Relaxed point defects in In4GeS4 (Pa-3)

Each is one defect in a periodic cell, named by the atoms that it adds and removes. Nearby atoms may have rearranged, and its site needn't be the most stable one. Unless it was free, the lattice is the bulk crystal's, which may come from another functional.

Ge in place of one S atom (Ge9In32S31, charge +2), relaxed in r2SCAN:
72
Lattice="12.3044 0 0 0 12.3044 0 0 0 12.3044" pbc="T T T"
In 6.893 8.956 0.319
In 11.647 2.781 0.409
In 9.52 11.874 0.671
In 9.055 5.719 0.766
S 7.074 11.381 0.82
S 9.253 2.1 0.865
S 9.248 8.235 0.906
S 11.462 5.198 1.026
Ge 4.84 7.548 1.159
Ge 1.308 1.267 1.277
S 0.942 9.172 2.108
S 5.228 3.084 2.218
In 5.91 5.484 2.346
In 0.433 11.566 2.746
In 3.37 8.922 2.832
In 2.706 2.827 2.858
S 10.218 11.331 3.045
S 4.094 11.367 3.002
S 8.256 5.146 3.161
In 9.09 2.664 3.322
S 2.264 5.291 3.282
In 6.612 11.425 3.258
In 9.555 8.889 3.359
In 12.017 5.457 3.458
S 7.062 9.046 4.001
S 11.487 3.053 4.081
Ge 7.686 0.974 4.736
Ge 11.059 7.426 4.917
In 5.816 2.698 5.063
S 3.293 2.192 5.25
S 0.959 11.431 5.175
S 3.138 8.31 5.294
In 3.385 11.943 5.358
In 2.793 5.831 5.739
In 0.713 9.006 5.76
Ge 5.264 4.914 6.372
In 6.721 9.454 6.488
In 11.535 3.293 6.611
In 9.471 6.463 6.812
In 8.98 0.287 6.888
S 6.848 6.786 6.999
S 11.387 0.854 7.109
S 9.135 3.973 7.067
S 9.137 10.043 7.052
Ge 4.819 11.097 7.364
Ge 1.077 4.934 7.494
S 5.136 3.553 8.31
S 0.872 9.296 8.275
In 5.683 0.93 8.714
In 3.33 9.605 8.938
In 0.281 6.925 8.969
In 2.617 3.528 9.06
S 2.127 1.024 9.22
S 8.173 0.954 9.18
S 10.053 7.035 9.22
S 3.994 7.129 9.202
In 11.912 0.719 9.538
In 8.924 3.368 9.549
In 9.503 9.505 9.521
In 6.495 6.818 9.575
S 7.031 9.224 10.106
S 11.372 3.111 10.204
Ge 11.038 11.034 11.01
Ge 7.46 4.904 11.114
S 5.251 1.031 11.198
S 0.846 7.126 11.381
S 3.107 10.247 11.389
S 3.023 4.102 11.526
In 2.842 0.472 11.589
In 3.267 6.62 11.574
In 5.432 3.399 11.857
In 0.719 9.558 11.896

Ge in place of one S atom (Ge9In32S31, charge +4), loosely relaxed in r2SCAN:
72
Lattice="12.3044 0 0 0 12.3044 0 0 0 12.3044" pbc="T T T"
In 11.578 2.718 0.318
In 6.923 8.856 0.357
In 9.434 11.823 0.632
In 8.973 5.683 0.669
S 9.224 2.029 0.938
S 11.41 5.122 0.913
S 9.312 8.215 0.905
S 7.017 11.301 0.885
Ge 4.996 7.261 1.186
Ge 1.307 1.215 1.312
S 5.283 2.929 2.1
Ge 1.852 10.907 2.312
In 2.842 2.807 2.74
In 5.785 5.302 2.748
S 2.118 5.225 3.059
S 8.301 5.228 3.085
S 4.082 11.295 3.065
S 9.943 11.326 3.103
In 4.321 8.714 3.231
In 8.747 2.77 3.345
In 11.929 5.335 3.319
In 6.955 11.634 3.335
In 11.921 0.552 3.376
In 9.464 8.71 3.366
S 11.27 2.905 4.112
S 6.947 9.181 4.069
S 1.056 11.178 4.672
Ge 11.002 7.253 4.919
Ge 7.36 1.293 4.992
S 2.968 2.094 5.205
S 5.227 5.194 5.18
S 3.141 8.22 5.399
In 2.803 5.679 5.461
In 3.415 11.952 5.497
In 0.676 8.825 5.725
In 5.354 2.794 5.79
In 6.845 9.495 6.639
In 11.577 3.306 6.712
In 8.94 0.393 6.894
In 9.447 6.482 6.916
S 11.423 0.817 6.957
S 9.244 10.167 6.984
S 9.174 3.971 7.087
S 7.034 7.054 7.079
Ge 1.262 4.855 7.419
Ge 4.913 11.068 7.458
S 5.2 3.118 8.29
S 0.937 9.246 8.267
In 0.377 6.799 8.944
In 3.453 9.461 8.887
In 5.736 0.745 8.969
In 2.756 3.399 8.99
S 2.065 0.933 9.184
S 8.255 0.881 9.275
S 4.001 7.026 9.258
S 10.175 7.063 9.251
In 11.852 0.71 9.427
In 9.451 9.503 9.436
In 6.531 6.82 9.517
In 8.859 3.343 9.553
S 11.358 3.086 10.135
S 7.026 9.228 10.159
Ge 10.893 11.101 10.905
Ge 7.377 4.873 11.055
In 0.643 9.584 11.199
S 5.194 0.931 11.395
S 0.835 7.137 11.408
S 3.056 10.176 11.375
In 2.791 0.38 11.5
S 2.984 4.048 11.451
In 3.254 6.579 11.636
In 5.391 3.372 11.884

Ge in place of one S atom (Ge9In32S31, charge -2), relaxed in r2SCAN:
72
Lattice="12.3044 0 0 0 12.3044 0 0 0 12.3044" pbc="T T T"
In 11.604 2.776 0.448
In 6.891 8.932 0.443
In 8.936 5.734 0.737
In 9.567 11.874 0.711
S 9.196 2.102 0.92
S 11.369 5.226 0.907
S 9.274 8.249 0.948
S 7.118 11.374 0.919
Ge 1.194 1.162 1.321
Ge 4.907 7.444 1.281
S 5.209 3.029 2.066
Ge 0.622 8.75 2.289
In 2.741 2.732 2.73
In 5.731 5.42 2.726
In 3.201 8.867 2.732
In 0.427 11.322 2.755
S 2.121 5.2 3.025
S 4.119 11.322 3.033
S 8.249 5.2 3.106
S 10.133 11.473 3.151
In 11.914 5.557 3.321
In 8.937 2.751 3.373
In 9.648 8.991 3.386
In 6.618 11.545 3.358
S 11.368 3.139 4.035
S 7.157 9.185 4.069
Ge 7.411 1.242 4.878
Ge 11.083 7.453 4.947
S 3.055 2.095 5.191
S 5.239 5.197 5.173
S 3.233 8.224 5.302
S 0.964 11.42 5.265
In 2.81 5.736 5.403
In 3.394 11.873 5.371
In 5.429 2.772 5.692
In 0.835 8.96 5.656
In 11.549 3.403 6.552
In 6.878 9.529 6.576
In 8.912 0.447 6.883
In 9.529 6.609 6.911
S 11.34 0.973 7.078
S 9.175 4.078 7.116
S 7.083 7.099 7.103
S 9.251 10.236 7.108
Ge 1.241 4.912 7.347
Ge 4.885 11.059 7.382
S 5.195 3.118 8.216
S 0.933 9.284 8.205
In 5.681 0.735 8.917
In 2.738 3.417 8.894
In 0.439 6.904 8.861
In 3.359 9.568 8.911
S 2.074 0.972 9.194
S 4.085 7.121 9.184
S 8.202 0.965 9.259
S 10.224 7.111 9.296
In 11.849 0.732 9.519
In 6.59 6.91 9.535
In 8.912 3.407 9.563
In 9.565 9.577 9.568
S 11.36 3.119 10.221
S 7.106 9.28 10.223
Ge 7.391 4.92 11.066
Ge 11.142 11.028 11.058
S 0.981 7.043 11.25
S 5.172 0.938 11.349
S 3.058 4.084 11.338
S 3.076 10.223 11.344
In 2.72 0.428 11.595
In 3.402 6.619 11.578
In 5.415 3.366 11.856
In 0.72 9.437 12.088

Ge in place of one S atom (Ge9In32S31, charge +3, atomic moments summing to 0.6 μB), loosely relaxed in r2SCAN:
72
Lattice="12.3044 0 0 0 12.3044 0 0 0 12.3044" pbc="T T T"
In 11.636 2.678 0.368
In 6.908 8.852 0.354
In 8.97 5.661 0.668
In 9.451 11.805 0.676
S 11.405 5.116 0.896
S 9.29 8.19 0.901
S 7.015 11.297 0.874
S 9.258 2.012 0.992
Ge 4.969 7.274 1.191
Ge 1.307 1.09 1.357
S 5.258 2.928 2.09
Ge 1.83 10.869 2.305
In 2.804 2.767 2.723
In 5.753 5.301 2.731
S 2.119 5.212 3.048
S 4.097 11.281 3.028
S 8.265 5.249 3.079
S 9.853 11.232 3.141
In 4.273 8.727 3.23
In 11.926 5.421 3.296
In 7.002 11.586 3.334
In 8.763 2.807 3.382
In 9.416 8.682 3.37
In 11.832 0.6 3.509
S 11.237 3.105 4.149
S 6.9 9.135 4.07
S 1.089 11.134 4.651
Ge 11.005 7.292 4.916
Ge 7.36 1.279 4.973
S 2.968 2.076 5.201
S 5.225 5.181 5.172
S 3.152 8.183 5.419
In 3.417 11.926 5.449
In 2.796 5.65 5.453
In 0.694 8.833 5.718
In 5.35 2.776 5.766
In 6.847 9.491 6.637
In 11.558 3.346 6.706
In 8.948 0.402 6.878
S 11.433 0.84 6.933
In 9.471 6.485 6.913
S 9.246 10.174 6.995
S 9.156 3.981 7.125
S 7.051 7.049 7.076
Ge 1.255 4.866 7.43
Ge 4.911 11.069 7.427
S 5.204 3.122 8.267
S 0.944 9.264 8.261
In 5.742 0.746 8.938
In 0.392 6.826 8.949
In 3.46 9.479 8.883
In 2.759 3.395 8.971
S 2.081 0.933 9.15
S 4.015 7.036 9.246
S 8.262 0.875 9.26
S 10.187 7.074 9.252
In 11.87 0.725 9.417
In 9.466 9.514 9.449
In 6.545 6.81 9.512
In 8.874 3.332 9.579
S 11.364 3.081 10.165
S 7.035 9.218 10.151
Ge 10.914 11.115 10.92
Ge 7.374 4.861 11.057
In 0.688 9.617 11.229
S 3.097 10.205 11.345
S 5.221 0.935 11.361
S 2.984 4.052 11.433
S 0.846 7.161 11.413
In 2.796 0.439 11.506
In 3.262 6.584 11.622
In 5.388 3.364 11.88

Ge in place of one S atom (Ge9In32S31, charge +1, atomic moments summing to 0.6 μB), loosely relaxed in r2SCAN:
72
Lattice="12.3044 0 0 0 12.3044 0 0 0 12.3044" pbc="T T T"
In 6.867 8.892 0.35
In 11.627 2.796 0.395
In 9.519 11.856 0.667
In 8.946 5.693 0.803
S 7.079 11.337 0.807
S 9.246 2.078 0.869
S 9.249 8.211 0.901
S 11.395 5.206 0.994
Ge 1.291 1.282 1.255
Ge 4.904 7.409 1.278
S 0.943 9.201 2.09
S 5.223 3.123 2.217
In 0.434 11.587 2.737
In 2.735 2.833 2.801
In 3.395 8.95 2.756
In 5.727 5.547 3.048
S 10.22 11.323 3.041
S 4.096 11.406 3.004
S 8.303 5.131 3.188
S 2.212 5.293 3.217
In 6.612 11.437 3.238
In 9.101 2.688 3.324
In 9.555 8.877 3.341
In 11.975 5.446 3.414
S 7.067 9.066 4.002
S 11.507 3.038 4.07
Ge 7.709 0.972 4.718
Ge 11.074 7.428 4.893
In 5.798 2.661 5.016
S 3.284 2.221 5.221
S 3.134 8.338 5.248
S 0.964 11.446 5.169
In 3.394 11.954 5.372
In 2.82 5.852 5.652
In 0.729 9.009 5.738
Ge 5.313 4.978 6.219
In 6.724 9.478 6.487
In 11.557 3.315 6.601
In 9.486 6.476 6.786
In 8.963 0.3 6.9
S 6.873 6.828 6.957
S 11.372 0.87 7.101
S 9.15 3.984 7.055
S 9.141 10.059 7.06
Ge 4.833 11.119 7.393
Ge 1.135 4.935 7.457
S 5.146 3.462 8.273
S 0.887 9.289 8.258
In 5.66 0.944 8.781
In 3.343 9.585 8.929
In 2.68 3.521 9.025
In 0.313 6.908 8.953
S 2.116 1.021 9.206
S 8.17 0.955 9.19
S 10.078 7.036 9.196
S 3.997 7.115 9.231
In 11.906 0.72 9.528
In 8.916 3.38 9.538
In 6.5 6.786 9.541
In 9.492 9.493 9.526
S 7.032 9.187 10.119
S 11.369 3.112 10.185
Ge 11.036 11.027 11
Ge 7.439 4.883 11.101
S 5.238 1.035 11.266
S 0.87 7.116 11.372
S 3.097 10.25 11.374
S 3.013 4.091 11.502
In 2.829 0.476 11.576
In 3.304 6.614 11.638
In 5.424 3.429 11.923
In 0.715 9.545 11.876

Ge in place of one S atom (Ge9In32S31, charge -1, atomic moments summing to 0.6 μB), relaxed in r2SCAN:
72
Lattice="12.3044 0 0 0 12.3044 0 0 0 12.3044" pbc="T T T"
In 11.58 2.762 0.435
In 6.879 8.935 0.454
In 8.937 5.724 0.733
In 9.531 11.889 0.714
S 9.183 2.103 0.935
S 11.37 5.206 0.905
S 9.264 8.243 0.936
S 7.1 11.374 0.939
Ge 1.227 1.198 1.271
Ge 4.898 7.438 1.3
S 5.214 3.027 2.074
Ge 0.702 8.604 2.199
In 0.541 11.299 2.604
In 2.755 2.724 2.747
In 5.727 5.414 2.749
In 3.272 8.872 2.838
S 2.124 5.187 3.045
S 8.249 5.215 3.11
S 4.108 11.331 3.062
S 10.263 11.38 3.075
In 11.914 5.497 3.322
In 8.935 2.77 3.388
In 9.599 8.949 3.381
In 6.606 11.56 3.375
S 11.377 3.105 4.039
S 7.14 9.189 4.068
Ge 7.421 1.249 4.887
Ge 11.103 7.435 4.908
S 0.945 11.354 5.134
S 3.048 2.092 5.21
S 5.242 5.194 5.194
In 2.812 5.715 5.428
S 3.225 8.216 5.356
In 3.363 11.875 5.404
In 5.43 2.768 5.703
In 0.823 8.935 5.728
In 11.565 3.396 6.556
In 6.86 9.533 6.578
In 8.935 0.448 6.877
In 9.54 6.623 6.897
S 11.375 0.953 7.051
S 9.193 4.092 7.096
S 7.093 7.105 7.104
S 9.242 10.232 7.094
Ge 1.239 4.918 7.38
Ge 4.874 11.063 7.405
S 5.206 3.125 8.224
S 0.921 9.303 8.244
In 5.708 0.745 8.915
In 2.754 3.426 8.906
In 0.435 6.912 8.91
In 3.361 9.575 8.953
S 2.086 0.975 9.174
S 8.229 0.973 9.249
S 4.062 7.125 9.211
S 10.215 7.119 9.285
In 11.869 0.763 9.491
In 8.91 3.421 9.543
In 6.576 6.903 9.535
In 9.522 9.571 9.544
S 11.358 3.132 10.214
S 7.08 9.278 10.229
Ge 11.034 11.1 11.006
Ge 7.393 4.919 11.062
S 5.199 0.947 11.346
S 0.956 7.12 11.322
S 3.048 4.097 11.354
S 3.023 10.239 11.391
In 2.753 0.461 11.569
In 3.386 6.628 11.604
In 5.415 3.375 11.863
In 0.613 9.555 11.977

S in place of one In atom (Ge8In31S33, charge +1), relaxed in r2SCAN:
72
Lattice="12.3044 0 0 0 12.3044 0 0 0 12.3044" pbc="T T T"
In 6.844 8.97 0.439
In 11.622 2.833 0.457
In 8.984 5.736 0.705
In 9.531 11.911 0.779
S 11.458 5.303 0.938
S 9.234 8.269 0.919
S 9.251 2.126 1.003
S 7.097 11.403 0.965
Ge 4.887 7.382 1.218
Ge 1.247 1.232 1.293
S 0.902 9.123 1.966
S 5.198 3.006 2.161
In 3.377 8.943 2.654
In 2.742 2.739 2.831
In 5.743 5.406 2.759
In 0.398 11.519 2.761
S 2.08 5.198 3.11
S 8.262 5.247 3.092
S 10.203 11.339 3.141
S 4.022 11.395 3.051
In 8.914 2.807 3.446
In 11.858 5.432 3.404
In 9.49 8.898 3.382
In 6.558 11.613 3.385
S 7.046 9.215 4.027
S 11.363 3.088 4.153
Ge 7.396 1.273 4.927
Ge 10.95 7.364 4.937
S 3.133 8.298 5.118
S 5.279 5.197 5.209
S 0.882 11.293 5.236
S 2.982 2.107 5.304
In 2.9 5.814 5.404
In 3.309 11.864 5.444
In 0.706 8.832 5.524
In 5.395 2.763 5.754
In 6.896 9.577 6.534
In 11.532 3.525 6.681
In 8.956 0.498 6.893
In 9.491 6.71 7.046
S 7.027 7.157 7.045
S 11.392 1.055 7.106
S 9.262 10.281 7.093
S 9.177 4.173 7.19
Ge 1.446 4.913 7.44
Ge 4.917 11.092 7.375
S 1.199 8.853 8.172
S 5.239 3.108 8.282
S 0.609 6.973 8.783
In 5.742 0.723 8.955
In 2.835 3.349 9.048
In 3.744 9.41 8.991
S 4.236 6.97 9.147
S 2.071 0.936 9.229
S 8.253 0.961 9.288
In 11.844 0.791 9.545
In 6.898 6.947 9.541
S 9.719 7.201 9.483
In 8.897 3.418 9.625
In 9.33 9.663 9.563
S 6.859 9.408 10.236
S 11.37 3.159 10.252
S 0.881 6.914 10.83
Ge 10.95 11.101 11.012
Ge 7.358 4.899 11.125
S 3.012 10.112 11.34
S 5.173 0.891 11.379
S 3.023 4.025 11.469
In 3.469 6.517 11.458
In 2.749 0.363 11.605
In 0.594 9.483 11.743
In 5.428 3.309 11.956

S in place of one In atom (Ge8In31S33, charge +3), relaxed in r2SCAN:
72
Lattice="12.3044 0 0 0 12.3044 0 0 0 12.3044" pbc="T T T"
In 11.558 2.805 0.423
In 6.84 8.966 0.447
In 8.972 5.762 0.73
In 9.445 11.951 0.813
S 9.145 2.158 0.889
S 11.43 5.279 0.867
S 9.23 8.287 0.921
S 7.028 11.39 0.985
Ge 1.197 1.245 1.305
Ge 4.853 7.433 1.275
S 5.186 3.06 2.123
S 0.884 9.183 2.144
In 2.718 2.843 2.715
In 5.764 5.443 2.758
In 3.364 8.976 2.787
S 2.102 5.291 2.909
In 0.362 11.594 2.865
S 8.273 5.256 3.099
S 3.986 11.438 3.155
S 10.153 11.39 3.178
In 8.842 2.784 3.34
In 11.891 5.4 3.31
In 9.466 8.94 3.371
In 6.523 11.578 3.416
S 11.321 3.006 3.918
S 7.02 9.175 4.071
Ge 11.023 7.38 4.792
Ge 7.367 1.271 4.891
S 5.336 5.285 5.209
S 2.943 2.251 5.336
In 2.911 5.772 5.256
S 3.089 8.26 5.273
S 0.9 11.328 5.316
In 0.673 8.872 5.629
In 3.316 11.843 5.557
In 5.465 2.856 5.767
In 11.589 3.142 6.419
In 6.854 9.453 6.588
Ge 1.771 3.921 6.709
In 9.618 6.524 6.787
In 8.862 0.434 6.878
S 11.311 0.797 7.123
S 9.211 10.213 7.079
S 9.376 4.055 7.156
S 7.233 7.05 7.194
Ge 4.927 11.048 7.469
S 5.356 3.087 8.295
S 0.858 9.25 8.367
In 5.777 0.705 9.007
In 2.903 3.222 8.955
S 0.281 7.378 9.094
In 3.526 9.543 9.081
S 4.028 7.062 9.163
S 10.521 7.343 9.186
S 2.11 0.81 9.259
S 8.283 0.889 9.313
In 11.888 0.796 9.549
In 8.963 3.349 9.609
In 6.56 6.829 9.579
In 9.398 9.884 9.562
S 11.432 3.171 10.207
S 7.036 9.25 10.221
Ge 7.427 4.877 11.097
S 0.734 7.207 11.102
Ge 10.992 11.206 11.131
S 2.997 4.063 11.329
S 5.183 0.946 11.41
In 3.379 6.562 11.535
S 3.061 10.142 11.498
In 2.768 0.392 11.667
In 5.414 3.373 11.913
In 0.622 9.679 11.991

S in place of one In atom (Ge8In31S33, charge -1), loosely relaxed in r2SCAN:
72
Lattice="12.3044 0 0 0 12.3044 0 0 0 12.3044" pbc="T T T"
In 11.633 2.828 0.442
In 6.805 8.959 0.473
In 8.981 5.742 0.706
In 9.54 11.872 0.779
S 9.259 2.101 0.982
S 11.449 5.299 0.972
S 9.202 8.261 0.989
S 7.097 11.399 0.976
Ge 4.8 7.386 1.212
Ge 1.247 1.202 1.257
S 0.881 9.047 1.791
S 5.193 2.991 2.142
In 0.433 11.392 2.618
In 5.69 5.41 2.738
In 3.238 8.842 2.749
In 2.728 2.72 2.804
S 4.046 11.296 3.03
S 2.088 5.182 3.126
S 8.226 5.227 3.081
S 10.238 11.331 3.134
In 8.913 2.794 3.421
In 6.559 11.57 3.396
In 11.883 5.503 3.455
In 9.551 8.888 3.456
S 11.348 3.118 4.119
S 7.084 9.188 4.052
Ge 7.4 1.257 4.915
Ge 11.078 7.462 5.067
S 0.933 11.344 5.063
S 5.235 5.213 5.193
S 3.008 8.247 5.248
S 3.028 2.082 5.257
In 3.343 11.846 5.407
In 2.81 5.734 5.501
In 5.412 2.784 5.727
In 0.68 9.032 6.041
In 6.884 9.522 6.563
In 11.551 3.407 6.661
In 8.939 0.454 6.897
S 11.384 0.943 7.064
In 9.573 6.677 7.098
S 7.082 7.106 7.061
S 9.248 10.244 7.116
S 9.204 4.13 7.179
Ge 4.931 11.072 7.36
Ge 1.361 4.779 7.515
S 5.267 3.105 8.258
S 0.987 9.899 8.38
S 0.832 6.756 8.571
In 5.758 0.711 8.919
In 3.428 9.555 8.856
In 2.857 3.309 9.034
S 4.219 7.128 9.116
S 2.118 0.911 9.214
S 8.263 0.955 9.288
In 11.894 0.683 9.495
In 6.835 6.993 9.549
S 9.754 7.172 9.528
In 8.924 3.413 9.613
In 9.378 9.629 9.601
S 11.385 3.086 10.231
S 6.92 9.429 10.274
S 0.841 6.776 10.654
Ge 10.996 11.069 11.04
Ge 7.374 4.915 11.097
S 5.196 0.902 11.349
In 0.679 9.358 11.347
S 3.105 10.113 11.345
S 3.075 4.047 11.436
In 3.373 6.586 11.387
In 2.774 0.338 11.593
In 5.452 3.321 11.937

S in place of one In atom (Ge8In31S33, charge -3), relaxed in r2SCAN:
72
Lattice="12.3044 0 0 0 12.3044 0 0 0 12.3044" pbc="T T T"
In 11.583 2.802 0.433
In 6.788 8.982 0.449
In 8.967 5.747 0.64
In 9.552 11.892 0.753
S 9.182 2.107 0.916
S 11.39 5.244 0.943
S 9.186 8.276 0.922
S 7.1 11.413 0.985
Ge 4.823 7.416 1.244
Ge 1.212 1.207 1.264
S 5.21 3.028 2.077
S 0.899 9.166 2.055
In 2.747 2.734 2.727
In 5.74 5.433 2.71
In 3.295 8.871 2.829
In 0.445 11.51 2.824
S 2.079 5.188 2.933
S 8.25 5.219 3.035
S 4.056 11.323 3.078
S 10.209 11.394 3.137
In 8.881 2.775 3.358
In 11.849 5.498 3.413
In 9.543 8.916 3.379
In 6.562 11.571 3.408
S 11.327 3.05 3.985
S 7.082 9.21 4.073
Ge 7.407 1.255 4.911
Ge 11.037 7.501 4.972
S 3.052 2.065 5.186
S 5.306 5.195 5.158
S 0.972 11.219 5.205
In 2.869 5.645 5.285
S 3.089 8.159 5.286
In 3.337 11.817 5.477
In 5.416 2.769 5.719
In 0.739 8.706 6.222
In 11.606 3.229 6.509
In 6.888 9.444 6.608
In 8.901 0.413 6.91
S 11.35 0.826 7.057
S 9.32 4.108 7.144
S 7.242 7.05 7.061
Ge 1.325 4.732 7.152
In 9.898 6.618 7.203
S 9.238 10.227 7.166
Ge 4.908 10.992 7.431
S 0.354 6.547 7.924
S 5.215 3.104 8.231
S 0.964 9.914 8.393
In 5.702 0.712 8.913
In 2.755 3.478 8.957
In 3.333 9.528 8.97
S 2.113 1.009 9.205
S 4.2 7.148 9.225
S 8.222 0.977 9.275
In 11.914 0.65 9.493
In 6.844 7.027 9.507
In 8.946 3.424 9.569
S 9.722 7.172 9.647
In 9.447 9.627 9.664
S 11.386 3.061 10.215
S 6.948 9.471 10.264
Ge 7.363 4.933 11.031
Ge 11.093 11.06 11.101
S 0.935 7.091 11.205
S 5.195 0.95 11.354
S 3.044 4.094 11.392
S 3.142 10.244 11.442
In 3.272 6.666 11.536
In 2.756 0.426 11.579
In 0.744 9.405 11.758
In 5.416 3.381 11.857

S in place of one In atom (Ge8In31S33, charge +2, atomic moments summing to 0.7 μB), loosely relaxed in r2SCAN:
72
Lattice="12.3044 0 0 0 12.3044 0 0 0 12.3044" pbc="T T T"
In 11.554 2.825 0.421
In 6.836 8.973 0.457
In 8.983 5.77 0.686
In 9.467 11.918 0.777
S 9.156 2.134 0.885
S 11.434 5.297 0.889
S 9.227 8.29 0.95
S 7.036 11.401 0.984
Ge 1.193 1.258 1.296
Ge 4.857 7.431 1.265
S 5.168 3.06 2.098
S 0.889 9.184 2.116
In 2.698 2.866 2.705
In 5.766 5.435 2.728
In 3.361 8.971 2.773
In 0.375 11.589 2.848
S 2.066 5.306 2.918
S 8.271 5.234 3.056
S 3.996 11.433 3.158
S 10.167 11.379 3.156
In 8.84 2.767 3.333
In 11.844 5.426 3.355
In 9.489 8.924 3.41
In 6.538 11.582 3.413
S 11.315 3.006 3.918
S 7.028 9.185 4.062
Ge 7.382 1.256 4.911
Ge 10.971 7.363 4.928
S 5.319 5.251 5.169
S 2.92 2.252 5.324
In 2.905 5.778 5.255
S 3.09 8.263 5.258
S 0.905 11.328 5.301
In 3.318 11.832 5.561
In 0.671 8.873 5.653
In 5.45 2.833 5.755
In 11.556 3.176 6.422
In 6.867 9.478 6.574
Ge 1.756 3.928 6.705
In 8.876 0.405 6.911
In 9.554 6.615 7.005
S 11.318 0.82 7.112
S 9.334 4.078 7.119
S 7.094 7.06 7.122
S 9.224 10.193 7.114
Ge 4.964 11.087 7.465
S 5.332 3.111 8.276
S 1.02 9.247 8.38
In 5.804 0.744 8.997
In 2.879 3.224 8.954
S 0.596 7.354 9.056
In 3.614 9.562 9.097
S 4.078 7.083 9.176
S 2.091 0.813 9.263
S 8.297 0.929 9.322
S 10.06 7.151 9.4
In 11.857 0.77 9.551
In 8.971 3.391 9.563
In 6.62 6.9 9.558
In 9.434 9.597 9.585
S 11.431 3.159 10.201
S 6.978 9.322 10.238
Ge 7.43 4.906 11.057
S 0.84 7.206 11.066
Ge 10.956 11.129 11.064
S 3.002 4.078 11.318
S 5.191 0.964 11.396
In 3.385 6.59 11.526
S 3.092 10.176 11.509
In 2.776 0.413 11.665
In 5.418 3.396 11.882
In 0.641 9.676 11.945

S in place of one In atom (Ge8In31S33, charge -2, atomic moments summing to 0.7 μB), loosely relaxed in r2SCAN:
72
Lattice="12.3044 0 0 0 12.3044 0 0 0 12.3044" pbc="T T T"
In 11.599 2.815 0.431
In 6.789 8.975 0.468
In 8.982 5.755 0.658
In 9.546 11.877 0.776
S 9.212 2.102 0.939
S 11.425 5.273 0.96
S 9.189 8.275 0.989
S 7.097 11.409 0.993
Ge 4.798 7.403 1.218
Ge 1.218 1.202 1.254
S 0.891 9.1 1.947
S 5.202 3.01 2.086
In 2.742 2.718 2.744
In 5.726 5.419 2.698
In 0.444 11.455 2.741
In 3.282 8.858 2.804
S 2.086 5.177 2.985
S 8.243 5.218 3.043
S 4.057 11.306 3.061
S 10.224 11.358 3.149
In 8.887 2.778 3.375
In 11.869 5.481 3.441
In 6.566 11.561 3.416
In 9.554 8.899 3.455
S 11.335 3.059 4.025
S 7.09 9.19 4.08
Ge 7.408 1.252 4.916
Ge 11.084 7.462 5.046
S 0.964 11.241 5.144
S 3.042 2.071 5.205
S 5.296 5.2 5.152
In 2.868 5.672 5.337
S 3.083 8.187 5.273
In 3.34 11.827 5.448
In 5.415 2.771 5.713
In 0.754 8.829 6.18
In 11.597 3.28 6.552
In 6.885 9.47 6.606
In 8.919 0.424 6.908
S 11.366 0.861 7.059
S 7.19 7.066 7.075
S 9.299 4.126 7.166
Ge 1.354 4.746 7.248
In 9.776 6.649 7.21
S 9.241 10.229 7.162
Ge 4.92 11.031 7.404
S 0.46 6.589 8.094
S 5.223 3.116 8.231
S 0.978 9.934 8.395
In 5.719 0.725 8.911
In 3.369 9.563 8.931
In 2.785 3.415 8.98
S 2.109 0.979 9.201
S 4.187 7.154 9.169
S 8.233 0.975 9.278
In 11.9 0.668 9.497
In 6.82 7.02 9.533
In 8.938 3.422 9.587
S 9.718 7.184 9.644
In 9.418 9.644 9.659
S 11.388 3.078 10.218
S 6.932 9.46 10.279
S 0.885 7.016 10.96
Ge 7.366 4.932 11.058
Ge 11.061 11.073 11.091
S 5.194 0.938 11.347
S 3.042 4.086 11.397
S 3.12 10.205 11.412
In 3.286 6.644 11.455
In 2.761 0.404 11.578
In 0.713 9.388 11.629
In 5.422 3.365 11.875

S in place of one Ge atom (Ge7In32S33, charge +2), relaxed in r2SCAN:
72
Lattice="12.3044 0 0 0 12.3044 0 0 0 12.3044" pbc="T T T"
In 11.504 2.848 0.422
In 6.914 8.906 0.421
In 8.944 5.729 0.735
In 9.518 11.816 0.679
S 9.303 8.24 0.945
S 7.1 11.347 0.925
S 9.253 2.035 0.981
S 11.412 5.234 0.969
Ge 4.931 7.375 1.226
S 1.265 1.266 1.263
S 5.181 2.998 2.045
S 0.991 9.248 2.031
In 3.453 8.915 2.731
In 2.818 2.822 2.813
In 5.733 5.402 2.768
In 0.428 11.5 2.835
S 2.052 5.185 2.993
S 4.06 11.383 2.999
S 8.247 5.174 3.1
S 10.253 11.406 3.072
In 8.919 2.735 3.445
In 11.832 5.418 3.432
In 9.553 8.916 3.396
In 6.588 11.584 3.354
S 11.385 3.011 4.048
S 7.104 9.212 4.047
Ge 7.382 1.23 4.925
Ge 11.049 7.427 4.936
S 2.998 2.052 5.174
S 5.2 5.193 5.188
S 3.109 8.235 5.169
S 0.972 11.411 5.221
In 2.778 5.723 5.398
In 3.437 11.83 5.406
In 5.403 2.772 5.724
In 0.746 8.943 5.725
In 11.583 3.361 6.58
In 6.904 9.514 6.571
In 8.906 0.42 6.912
In 9.51 6.577 6.896
S 11.349 0.93 7.087
S 9.21 4.055 7.101
S 7.076 7.081 7.076
S 9.278 10.208 7.082
Ge 1.235 4.924 7.373
Ge 4.937 11.05 7.417
S 5.178 3.101 8.239
S 0.951 9.301 8.24
In 5.729 0.739 8.941
In 2.74 3.448 8.914
In 0.425 6.912 8.9
In 3.404 9.555 8.913
S 2.042 0.987 9.248
S 4.053 7.106 9.208
S 8.241 0.949 9.302
S 10.214 7.081 9.267
In 11.819 0.689 9.508
In 8.916 3.401 9.55
In 6.575 6.899 9.509
In 9.523 9.518 9.519
S 7.085 9.271 10.209
S 11.407 3.08 10.25
Ge 7.422 4.939 11.046
Ge 11.031 11.023 11.015
S 0.933 7.092 11.342
S 5.227 0.97 11.408
S 3.01 4.055 11.382
S 3.082 10.257 11.404
In 2.84 0.431 11.506
In 3.361 6.583 11.58
In 5.416 3.433 11.825
In 0.694 9.512 11.809
